Relaxed structures: Ia-3d Y3Al5O12(110) on I4/mmm Bi2O2Te(103)

1 cell of Y3Al5O12(110) on 3 of Bi2O2Te(103), with [1-1-1] along [3-3-1]; the film is strained by +2.9% and −0.3% in the plane and −0.7% along its normal. The learned potential PET-MAD placed the film on the substrate, for up to three pairs of terminations. DFT then relaxed up to 6 Å on each side of the interface, with the rest of the substrate held and the rest of the film rigid, and the same atoms of each slab alone.

The interface (50 Al, 48 Bi, 168 O, 24 Te and 30 Y atoms), relaxed in r2SCAN+rVV10:
320
Lattice="-5.9695 -8.714 0 5.9695 -8.714 0 0 0 57.6" pbc="T T F"
O -2.002 -10.822 6.734
O 1.978 -10.822 6.734
O -0.012 -2.108 6.734
Bi -2 -13.008 7.251
Bi 1.98 -13.008 7.251
Bi -0.01 -4.294 7.251
Te -0.007 -15.702 7.355
Te -1.997 -6.988 7.355
Te 1.983 -6.988 7.355
Bi -4.012 -9.978 7.508
Bi -0.033 -9.978 7.508
Bi 3.947 -9.978 7.508
O -0.009 -12.143 8.037
O -1.999 -3.429 8.037
O 1.98 -3.429 8.037
O -1.994 -13.392 9.45
O 1.986 -13.392 9.45
O -0.004 -4.678 9.45
Bi -3.977 -6.981 9.896
Bi 0.002 -6.981 9.896
Bi 3.982 -6.981 9.896
Te -1.982 -9.761 10.136
Te 1.998 -9.761 10.136
Te 0.008 -1.047 10.136
Bi -0.003 -12.592 10.389
Bi -1.993 -3.879 10.389
Bi 1.987 -3.879 10.389
O 0.002 -14.762 10.898
O -1.988 -6.049 10.898
O 1.992 -6.049 10.898
O -3.98 -7.472 12.319
O 0 -7.472 12.319
O 3.98 -7.472 12.319
Bi -3.98 -9.73 12.926
Bi 0 -9.73 12.926
Bi 3.98 -9.73 12.926
Te -1.99 -12.511 13.044
Te 1.99 -12.511 13.044
Te 0 -3.796 13.044
Bi 0 -15.291 13.161
Bi -1.99 -6.577 13.161
Bi 1.99 -6.577 13.161
O -1.99 -8.835 13.768
O 1.99 -8.835 13.768
O 0 -0.121 13.768
O -3.98 -10.198 15.218
O 0 -10.198 15.218
O 3.98 -10.198 15.218
Bi 0 -12.457 15.826
Bi -1.99 -3.743 15.826
Bi 1.99 -3.743 15.826
Te -3.98 -6.523 15.943
Te 0 -6.523 15.943
Te 3.98 -6.523 15.943
Bi -1.99 -9.303 16.06
Bi 1.99 -9.303 16.06
Bi 0 -0.589 16.06
O -1.99 -11.561 16.668
O 1.99 -11.561 16.668
O 0 -2.847 16.668
O 0 -12.925 18.117
O -1.99 -4.21 18.117
O 1.99 -4.21 18.117
Bi 0 -15.183 18.725
Bi -1.99 -6.469 18.725
Bi 1.99 -6.469 18.725
Te -3.98 -9.249 18.842
Te 0 -9.249 18.842
Te 3.98 -9.249 18.842
Bi -1.99 -12.029 18.959
Bi 1.99 -12.029 18.959
Bi 0 -3.315 18.959
O -1.99 -14.288 19.567
O 1.99 -14.288 19.567
O 0 -5.574 19.567
O 0 -15.651 21.016
O -1.99 -6.937 21.016
O 1.99 -6.937 21.016
Bi -1.99 -9.195 21.624
Bi 1.99 -9.195 21.624
Bi 0 -0.481 21.624
Te 0 -11.975 21.741
Te -1.99 -3.261 21.741
Te 1.99 -3.261 21.741
Bi -3.98 -6.042 21.858
Bi 0 -6.042 21.858
Bi 3.98 -6.042 21.858
O -3.98 -8.3 22.466
O 0 -8.3 22.466
O 3.98 -8.3 22.466
O 1.998 -9.664 23.937
O -1.95 -9.633 23.922
O -0.057 -0.904 23.898
Bi 0.024 -3.146 24.422
Bi -2.049 -11.894 24.555
Bi 2.018 -11.884 24.642
Te -2.019 -6.066 24.585
Te -0.016 -14.631 24.698
Bi 4 -8.784 24.702
Bi -0.066 -8.713 24.701
Te 1.987 -5.999 24.678
Bi -3.945 -8.695 24.895
O -4.016 -10.984 25.252
O 3.991 -10.963 25.387
O 0.05 -10.971 25.451
O -0.12 -3.734 26.593
O -2.099 -12.382 26.744
O 2.072 -12.116 26.868
Bi -1.534 -14.719 27.196
Bi -0.084 -5.853 27.206
Te -1.982 -8.873 27.513
Bi 0.148 -11.273 27.634
Te 5.925 -8.661 27.577
Bi -1.887 -2.847 27.629
Bi -3.872 -11.487 27.665
O 1.49 -4.913 28.299
O -1.698 -4.988 28.353
O -0.076 -13.754 28.469
Te 1.937 -8.976 28.647
Bi -3.384 -6.188 29.115
O -2.798 -12.143 29.627
Al 1.947 -4.76 29.979
Y -1.121 -13.495 30.341
O 3.09 -6.031 30.348
O -3.34 -7.979 30.418
O 1.108 -1.654 30.466
Y -2.656 -10.178 30.883
Al 3.334 -10.067 30.923
O -0.27 -9.974 30.927
Al 0.384 -8.347 30.903
O 4.063 -8.524 31.03
Y -5.638 -8.424 30.957
O -3.079 -5.425 31.035
O -0.813 -7.125 31.221
O 0.764 -4.404 31.159
O -1.462 -2.616 31.16
O -0.696 -15.086 31.743
Al 0.362 -2.706 31.823
O -1.34 -11.989 31.915
Al -2.592 -7.076 31.93
Al 3.397 -7.046 31.913
O 2.077 -10.67 32.013
O 1.623 -7.771 32.054
Al 0.311 -11.194 32.168
O -3.786 -11.184 32.647
O -4.381 -7.289 32.681
Y -2.582 -3.806 32.727
O 0.942 -12.916 32.796
O -2.244 -8.782 32.769
Y 0.339 -5.915 32.816
O 0.022 -0.977 32.794
O 2.856 -5.431 32.909
Al 0.487 -14.669 32.978
Al -2.638 -12.431 33.044
O -1.997 -5.987 33.373
O -0.289 -3.7 33.38
O 3.758 -7.844 33.636
O 0.026 -10.44 33.749
Y -4.101 -9.221 34.042
Al 4.855 -9.184 34.042
Al -1.119 -9.131 34.081
Y 1.903 -9.13 34.111
O 3.721 -10.465 34.447
O 0.009 -7.843 34.453
O -0.181 -14.654 34.612
O -1.974 -12.396 34.662
Al 0.364 -3.756 35.032
O 2.776 -12.915 35.052
Y 0.418 -12.474 35.107
Al -2.594 -5.882 35.05
Y 3.363 -5.895 35.078
O 0.977 -5.435 35.077
O -2.25 -9.624 35.331
O -5.943 -8.718 35.31
O -3.788 -7.139 35.448
O 1.578 -2.504 35.43
O 1.594 -10.649 35.947
O 2.17 -7.697 35.946
Al 0.39 -15.71 36.121
Al -2.596 -11.353 36.122
Al 3.374 -11.351 36.123
Al 0.389 -6.995 36.121
O -1.391 -6.292 36.297
O -0.816 -3.34 36.298
O -0.812 -11.52 36.809
O 4.577 -6.829 36.81
O 0.754 -13.984 36.95
O -2.959 -13.08 36.949
O 3.973 -9.783 37.116
O -0.208 -8.564 37.113
Al 0.377 -10.251 37.169
Y -2.598 -8.087 37.168
Al 3.385 -8.096 37.169
Y 0.389 -1.545 37.168
O -3.196 -10.304 37.627
O -4.976 -8.046 37.627
O 2.999 -12.218 37.803
O 0.761 -6.127 37.801
Y -1.103 -13.532 38.222
Al 1.887 -13.53 38.228
Y -1.103 -4.817 38.223
Al 1.875 -4.816 38.228
O -2.968 -6.13 38.65
O 0.763 -3.502 38.649
O 0.998 -10.308 38.823
O 2.762 -8.04 38.822
Al 0.382 -16.81 39.284
Al -2.588 -10.25 39.284
Y 3.371 -10.258 39.286
O -2.003 -8.567 39.341
Y 0.393 -8.087 39.285
O -0.203 -1.065 39.343
O 0.742 -13.079 39.502
O 3.02 -5.268 39.502
O -0.812 -15.552 39.641
O -1.395 -11.51 39.644
O -0.816 -6.3 40.154
O -1.391 -3.332 40.152
Al 0.388 -11.352 40.33
Al -2.595 -6.995 40.33
Al 3.374 -6.995 40.33
Al 0.389 -2.639 40.329
O -3.8 -10.657 40.507
O -4.376 -7.688 40.506
O 2.173 -11.195 41.017
O 1.589 -7.153 41.016
O 0.035 -9.626 41.158
O 3.727 -8.722 41.158
O -3.188 -5.422 41.317
O 0.982 -4.211 41.317
Y 0.386 -14.615 41.373
Al 3.367 -12.453 41.376
Y -2.594 -12.445 41.373
Al 0.397 -5.895 41.378
O -0.222 -12.396 41.837
O 3.984 -5.952 41.836
O -2.222 -7.859 42.009
O 0.016 -1.774 42.009
Y -4.088 -9.175 42.435
Al -1.109 -9.173 42.431
Y 1.882 -9.175 42.437
Al 4.872 -9.175 42.431
O 0.016 -16.577 42.857
O -2.222 -10.483 42.862
O -0.212 -5.945 43.035
O -1.993 -3.687 43.033
O 0.986 -14.141 43.545
Al 0.4 -12.454 43.491
Y -2.595 -5.903 43.491
Al 3.363 -5.894 43.489
O 2.776 -4.207 43.545
Y 0.389 -3.731 43.492
O 3.739 -9.625 43.711
O 0.025 -8.722 43.71
O 2.172 -7.162 43.848
O 1.591 -11.187 43.85
O -4.376 -10.649 44.363
O -3.8 -7.697 44.362
Al 0.389 -15.709 44.537
Al -2.595 -11.351 44.538
Al 3.374 -11.353 44.538
Al 0.39 -6.996 44.537
O -1.391 -15.006 44.713
O -0.816 -12.054 44.714
O -1.393 -6.829 45.225
O -0.812 -2.806 45.225
O 0.754 -5.27 45.366
O -2.959 -4.366 45.364
O 5.754 -8.575 45.542
Y 0.442 -10.256 45.621
O -1.942 -9.764 45.582
Al -2.589 -8.079 45.616
Y 3.385 -8.108 45.627
Al 0.368 -1.55 45.581
O -3.015 -12.164 46.145
O 2.751 -10.316 46.059
O 0.991 -8.076 46.107
O 0.734 -14.821 46.197
Y -1.09 -13.478 46.502
Al 1.863 -13.535 46.596
Al 1.865 -4.744 46.625
Y -1.096 -4.838 46.688
O 0.798 -12.182 47.017
O 3.054 -5.991 46.997
O -3.275 -8.048 47.245
O 0.991 -1.652 47.223
Y -2.766 -10.328 47.616
Y 0.233 -16.964 47.776
Al 3.32 -10.297 47.782
O 3.931 -8.616 47.766
Al 0.528 -7.957 47.824
O -3.059 -5.338 47.904
O 0.771 -4.332 47.919
O -1.45 -2.881 48.035
O -0.823 -6.831 48.075
O -1.359 -12.059 48.258
O -0.112 -9.623 48.262
O -0.834 -15.059 48.567
Al 3.292 -6.483 48.731
Al 0.432 -11.496 48.774
Al -2.596 -7.03 48.757
O 1.711 -7.235 48.89
Al 0.278 -2.794 48.874
O 2.146 -10.854 48.973
Al 0.504 -14.56 49.524
O -2.409 -8.808 49.501
O 0.133 -1.018 49.537
O -3.697 -11.243 49.611
O -4.501 -7.269 49.616
O 0.948 -12.973 49.806
Al -2.208 -12.239 49.822
Y -2.578 -3.939 49.753
O 3.237 -5.186 49.977
Al -0.777 -9.32 50.056
Y 0.129 -6.024 50.081
O -2.11 -6.002 50.186
O -0.409 -3.78 50.261
O -0.951 -11.042 50.466
Y -4.158 -9.325 50.593
O -0.077 -8.02 50.877

The strained slab of Ia-3d Y3Al5O12(110) alone (50 Al, 120 O and 30 Y atoms), relaxed in r2SCAN+rVV10:
200
Lattice="-5.9695 -8.714 0 5.9695 -8.714 0 0 0 34.56" pbc="T T F"
O -2.805 -12.193 6.598
Al 2.006 -4.586 7.238
Y -1.122 -13.439 7.298
O 3.056 -5.97 7.339
O -3.446 -8.169 7.56
O 0.962 -1.708 7.595
Y -2.819 -10.207 7.882
O -0.234 -9.943 7.908
O 3.982 -8.504 7.928
Y -5.579 -8.409 8.096
O 0.648 -4.436 8.199
Al 0.115 -8.303 8.267
O -0.99 -7.018 8.345
Al 3.5 -10.068 8.367
O -1.53 -2.762 8.366
O -0.674 -14.997 8.686
O -3.734 -5.543 8.688
O -1.353 -12.011 8.879
Al 3.358 -7.017 8.92
Al -2.792 -7.131 8.954
Al 0.266 -2.737 8.957
O 1.542 -7.701 9.062
O 2.054 -10.565 9.165
Al 0.278 -11.134 9.259
O -3.813 -11.244 9.707
O -2.248 -8.82 9.844
Al 0.697 -14.588 9.857
Y 3.234 -12.65 9.866
O -4.544 -7.527 9.874
O 2.87 -5.425 9.928
O -0.102 -1.046 9.879
O 0.828 -12.72 10.004
Y 0.24 -5.893 9.974
Al -2.603 -12.435 10.1
O -2.006 -6.035 10.528
O -0.286 -3.74 10.505
O 3.719 -7.878 10.616
O -0.033 -10.354 10.808
Y -4.129 -9.293 11.131
Al 4.834 -9.166 11.164
Al -1.17 -9.081 11.195
Y 1.868 -9.156 11.251
O 0 -7.816 11.543
O -0.117 -14.657 11.601
O 3.7 -10.437 11.576
O -1.982 -12.398 11.729
Y 3.402 -5.908 12.124
Al 0.372 -3.773 12.146
O 2.762 -12.928 12.167
Y 0.397 -12.512 12.202
Al -2.614 -5.899 12.176
O 1.004 -5.445 12.176
O -2.271 -9.618 12.439
O 0.012 -0.016 12.417
O 1.579 -2.52 12.531
O -3.792 -7.156 12.572
O 1.594 -10.65 13.04
O 2.169 -7.699 13.039
Al 0.389 -15.712 13.214
Al -2.596 -11.355 13.215
Al 3.374 -11.353 13.216
Al 0.389 -6.997 13.214
O -1.392 -6.294 13.39
O -0.816 -3.342 13.392
O -0.813 -11.522 13.902
O 4.577 -6.831 13.903
O 0.753 -13.986 14.043
O -2.96 -13.082 14.042
O 3.972 -9.784 14.209
O -0.209 -8.566 14.206
Al 0.376 -10.253 14.262
Y -2.598 -8.089 14.261
Al 3.385 -8.098 14.262
Y 0.389 -1.547 14.261
O -3.197 -10.306 14.72
O -4.976 -8.048 14.72
O 2.999 -12.22 14.896
O 0.761 -6.128 14.894
Y -1.103 -13.534 15.315
Al 1.886 -13.532 15.321
Y -1.104 -4.819 15.316
Al 1.875 -4.818 15.321
O -2.968 -6.131 15.743
O 0.762 -3.504 15.742
O 0.997 -10.31 15.916
O 2.762 -8.042 15.915
Al 0.382 -16.812 16.377
Al -2.588 -10.252 16.377
Y 3.37 -10.26 16.379
O -2.003 -8.568 16.434
Y 0.392 -8.089 16.378
O -0.203 -1.067 16.436
O 0.742 -13.081 16.595
O 3.02 -5.27 16.595
O -0.813 -15.554 16.734
O -1.395 -11.511 16.737
O -0.816 -6.302 17.247
O -1.391 -3.334 17.245
Al 0.388 -11.354 17.423
Al -2.596 -6.996 17.422
Al 3.374 -6.996 17.423
Al 0.389 -2.64 17.422
O -3.8 -10.659 17.6
O -4.376 -7.689 17.599
O 2.172 -11.196 18.11
O 1.589 -7.155 18.109
O 0.035 -9.627 18.251
O 3.727 -8.724 18.251
O -3.189 -5.424 18.41
O 0.982 -4.213 18.41
Y 0.386 -14.617 18.466
Al 3.367 -12.454 18.469
Y -2.594 -12.447 18.466
Al 0.396 -5.896 18.471
O -0.222 -12.398 18.93
O 3.984 -5.953 18.929
O -2.222 -7.86 19.102
O 0.016 -1.776 19.102
Y -4.089 -9.176 19.528
Al -1.109 -9.175 19.524
Y 1.882 -9.177 19.53
Al 4.871 -9.176 19.524
O 0.015 -16.579 19.95
O -2.222 -10.485 19.955
O -0.212 -5.947 20.128
O -1.994 -3.689 20.126
O 0.986 -14.143 20.637
Al 0.399 -12.455 20.584
Y -2.595 -5.905 20.583
Al 3.363 -5.896 20.582
O 2.776 -4.209 20.638
Y 0.388 -3.732 20.585
O 3.738 -9.627 20.804
O 0.025 -8.723 20.803
O 1.591 -11.189 20.943
O 2.172 -7.164 20.941
O -4.376 -10.65 21.456
O -3.8 -7.699 21.455
Al 0.389 -15.71 21.63
Al -2.596 -11.353 21.631
Al 3.373 -11.355 21.631
Al 0.389 -6.998 21.63
O -1.392 -15.008 21.805
O -0.816 -12.056 21.807
O -1.393 -6.831 22.318
O -0.813 -2.808 22.318
O 0.753 -5.272 22.459
O -2.96 -4.368 22.457
O 5.754 -8.577 22.635
Y 0.441 -10.258 22.714
O -1.943 -9.766 22.675
Al -2.59 -8.081 22.709
Y 3.385 -8.11 22.72
Al 0.368 -1.552 22.674
O -3.016 -12.166 23.238
O 2.751 -10.317 23.152
O 0.99 -8.078 23.2
O 0.734 -14.823 23.29
Y -1.091 -13.48 23.595
Al 1.863 -13.537 23.689
Al 1.864 -4.745 23.717
Y -1.096 -4.84 23.781
O 0.798 -12.184 24.11
O 3.054 -5.992 24.09
O -3.276 -8.05 24.337
O 0.99 -1.653 24.316
Y -2.767 -10.329 24.709
Y 0.232 -16.966 24.869
Al 3.319 -10.299 24.875
O 3.93 -8.618 24.859
Al 0.527 -7.959 24.917
O -3.059 -5.34 24.997
O 0.77 -4.334 25.012
O -1.45 -2.883 25.128
O -0.823 -6.833 25.168
O -1.359 -12.06 25.351
O -0.112 -9.625 25.355
O -0.834 -15.061 25.66
Al -2.596 -7.031 25.849
Al 3.291 -6.485 25.824
Al 0.432 -11.498 25.867
O 1.71 -7.237 25.983
Al 0.278 -2.796 25.967
O 2.146 -10.856 26.066
Al 0.504 -14.562 26.617
O -2.409 -8.81 26.594
O 0.133 -1.019 26.63
O -3.697 -11.244 26.703
O -4.502 -7.271 26.709
Y -2.578 -3.941 26.846
O 0.947 -12.974 26.899
Al -2.209 -12.241 26.914
Al -0.777 -9.322 27.149
O 3.236 -5.188 27.07
Y 0.128 -6.026 27.174
O -2.11 -6.004 27.279
O -0.409 -3.782 27.354
O -0.951 -11.043 27.559
Y -4.159 -9.327 27.686
O -0.077 -8.021 27.97
